Relaxed point defects in VTi3C4 (R-3m)

Each is one defect in a periodic cell, named by the atoms that it adds and removes. Nearby atoms may have rearranged, and its site needn't be the most stable one. Unless it was free, the lattice is the bulk crystal's, which may come from another functional.

One C vacancy (C47Ti36V12), relaxed in r2SCAN:
95
Lattice="9.0754 5.2397 0 0 -10.4793 0 3.0251 -3.4931 -9.886" pbc="T T T"
V 3.075 -8.708 -9.879
V 9.023 -8.703 -9.874
V 6.049 -3.544 -9.878
C 3.025 -12.226 -8.714
C 4.551 -9.592 -8.718
C 7.549 -9.591 -8.718
C 3.045 -6.98 -8.717
C 9.055 -6.981 -8.717
C 4.542 -4.386 -8.716
C 7.558 -4.387 -8.717
C 10.593 -4.363 -8.716
C 6.05 -1.753 -8.715
C 9.075 -1.746 -8.714
C 10.583 0.876 -8.714
Ti 3.02 -10.491 -7.459
Ti 6.049 -10.471 -7.457
Ti 10.6 -7.858 -7.458
Ti 3.035 -5.245 -7.456
Ti 9.067 -5.244 -7.455
Ti 4.531 -2.61 -7.458
Ti 7.57 -2.611 -7.459
Ti 10.577 -2.619 -7.459
Ti 9.083 -0.011 -7.457
Ti 4.472 -7.898 -7.383
Ti 7.629 -7.898 -7.381
Ti 6.05 -5.163 -7.382
C 3.041 -8.724 -6.218
C 6.051 -8.723 -6.215
C 4.548 -6.118 -6.219
C 7.553 -6.118 -6.217
C 10.592 -6.11 -6.202
C 3.02 -3.492 -6.197
C 6.049 -3.511 -6.219
C 9.08 -3.492 -6.199
C 4.538 -0.879 -6.202
C 7.562 -0.878 -6.2
C 10.585 -0.869 -6.202
C 9.06 1.756 -6.219
Ti 6.054 -6.987 -4.96
Ti 9.072 -1.748 -4.953
Ti 4.536 -9.614 -4.931
Ti 3.015 -6.979 -4.925
Ti 9.09 -6.983 -4.924
Ti 1.522 -4.37 -4.936
Ti 4.526 -4.358 -4.921
Ti 7.577 -4.361 -4.93
Ti 10.582 -4.368 -4.945
Ti 3.025 -1.749 -4.944
Ti 6.047 -1.739 -4.939
Ti 7.56 0.859 -4.931
C 3.025 -10.481 -3.681
C 1.515 -7.858 -3.688
C 4.537 -7.858 -3.683
C 7.565 -7.86 -3.683
C 3.026 -5.241 -3.696
C 6.047 -5.237 -3.676
C 9.075 -5.241 -3.694
C 1.509 -2.619 -3.69
C 4.54 -2.621 -3.69
C 7.56 -2.622 -3.689
C 6.05 0.001 -3.695
C 9.078 0.004 -3.682
Ti 1.495 -6.119 -2.452
Ti 4.554 -6.12 -2.456
Ti 6.062 -3.502 -2.456
Ti 4.535 -0.861 -2.451
Ti 9.062 1.738 -2.457
Ti 3.026 -8.738 -2.434
Ti 7.557 -6.11 -2.431
Ti 3.023 -3.492 -2.386
Ti 9.077 -3.49 -2.438
Ti 1.518 -0.856 -2.45
Ti 7.568 -0.872 -2.427
Ti 6.051 1.748 -2.443
C 1.511 -9.6 -1.174
C 3.026 -6.972 -1.166
C 6.055 -6.99 -1.173
C 7.568 -4.37 -1.172
C 6.038 -1.752 -1.167
C 9.072 -1.75 -1.176
C 4.54 0.882 -1.173
C 7.557 0.872 -1.174
C 9.086 3.487 -1.165
C 1.526 -4.36 -1.144
C 4.525 -4.361 -1.142
C 3.024 -1.759 -1.146
V 3.026 -5.398 -0.07
V 1.376 -2.54 -0.071
V 4.672 -2.536 -0.07
V 1.496 -7.892 -0.006
V 9.049 -5.208 -0.003
V 7.596 -2.613 -0.006
V 6.074 0.029 -0.004
V 4.556 2.584 -0.002
V 7.528 2.622 -0.002
